Relaxed crystal structures

ErAgP2Se6 (P-31c), relaxed in r2SCAN+rVV10:
{"group": "P-31c", "cell": {"a": 6.566, "c": 13.478}, "sites": [["Ag", "2c", "1/3", "2/3", 0.25], ["Er", "2a", 0, 0, 0.25], ["P", "4f", "1/3", "2/3", 0.6663], ["Se", "12i", 0.02, 0.3437, 0.6175]]}

RuPSe (P21/c), relaxed in r2SCAN+rVV10:
{"group": "P2_1/c", "cell": {"a": 5.919, "b": 5.935, "c": 6.001, "beta": 112.1}, "sites": [["Ru", "4e", 0.2648, 0.9902, 0.2902], ["Se", "4e", 0.3341, 0.3764, 0.1925], ["P", "4e", 0.1449, 0.6285, 0.3799]]}

RhPSe (Pca21), relaxed in r2SCAN+rVV10:
{"group": "Pca2_1", "cell": {"a": 5.803, "b": 5.858, "c": 5.781}, "sites": [["Rh", "4a", 0.9847, 0.2687, 0.005], ["P", "4a", 0.3854, 0.6263, 0.3842], ["Se", "4a", 0.6139, 0.8591, 0.6114]]}

SnP2Se6 (R3), relaxed in r2SCAN+rVV10:
{"group": "R3", "cell": {"a": 6.359, "c": 20.082}, "sites": [["Sn", "3a", 0, 0, 0.1667], ["P", "3a", 0, 0, 0.4425], ["P", "3a", 0, 0, 0.5543], ["Se", "9b", 0.3262, 0.9947, 0.0796], ["Se", "9b", 0.3325, 0.3362, 0.2519]]}

SnP2Se6 (P-31c), relaxed in r2SCAN+rVV10:
{"group": "P-31c", "cell": {"a": 6.363, "c": 13.408}, "sites": [["Sn", "2a", 0, 0, 0.25], ["P", "4f", "1/3", "2/3", 0.6665], ["Se", "12i", 0.0054, 0.3342, 0.6208]]}

SnP2Se6 (C2), relaxed in r2SCAN+rVV10:
{"group": "C2", "cell": {"a": 6.354, "b": 11.026, "c": 7.096, "beta": 106.55}, "sites": [["Sn", "2a", 0, 0.3333, 0], ["P", "4c", 0.0523, 0, 0.1648], ["Se", "4c", 0.7495, -0.0024, 0.2535], ["Se", "4c", 0.2412, 0.1667, 0.256], ["Se", "4c", 0.2502, 0.8363, 0.2542]]}
